Mo2WPt12 (I4/m)

This crystal was modelled from MoPt4 (I4/m; itself a constructed crystal) by replacing 33.3% of the Mo by W in an ordered pattern.

The geometry is from r2SCAN (VASP, 450 eV cutoff) under symmetry constraints. Values from the machine-learned potential PET-MAD-S 1.6 follow a separate relaxation.

Computing times, on virtual CPUs of a shared Intel Xeon server
Method | k-points | One run
r2SCAN (VASP) | 6×6×6 | not given
r2SCAN (GPAW) | 6×6×6 | 30 min on 8 CPUs
PET-MAD-S 1.6 | n/a | under 1 s on 1 CPU
One run is the wall time to compute the 15-atom cell from scratch, at fixed geometry with those k-points, plus any analysis of its bands, orbitals and charges, which differs between methods.

The density of states is a broadened average over interpolated bands, and can be 20% or more from the value at the Fermi level itself.

Property | r2SCAN | PET-MAD-S 1.6
Formation energy (eV/atom) | −0.279 | −0.284
Volume per atom (Å³) | 15.25 | 15.23
Bulk modulus (GPa) | n/a | 250
Density of states within 0.4 eV of E_F (states/eV per atom) | 0.83 | n/a

It has no band gap in r2SCAN, and the states at the Fermi level are mainly Pt d.

At 0 K, PET-MAD-S 1.6 finds no imaginary vibration in a supercell of 60 atoms.

The crystal is tetragonal (I4/m). Its primitive cell in extended XYZ format, in Å:
15
Lattice="-6.2442 0 0 0 -6.2442 0 3.1221 3.1221 5.8656" pbc="T T T"
W 0 0 0
Mo 0 0 3.914
Mo -3.122 -3.122 1.952
Pt -1.281 -2.478 0
Pt -1.283 -2.482 3.912
Pt -4.405 0.64 1.953
Pt 1.283 -3.762 3.912
Pt -1.839 -0.64 1.953
Pt -4.963 -3.766 0
Pt -3.766 -1.281 0
Pt -3.762 -1.283 3.912
Pt -0.64 -4.405 1.953
Pt -2.482 1.283 3.912
Pt 0.64 -1.839 1.953
Pt -2.478 -4.963 0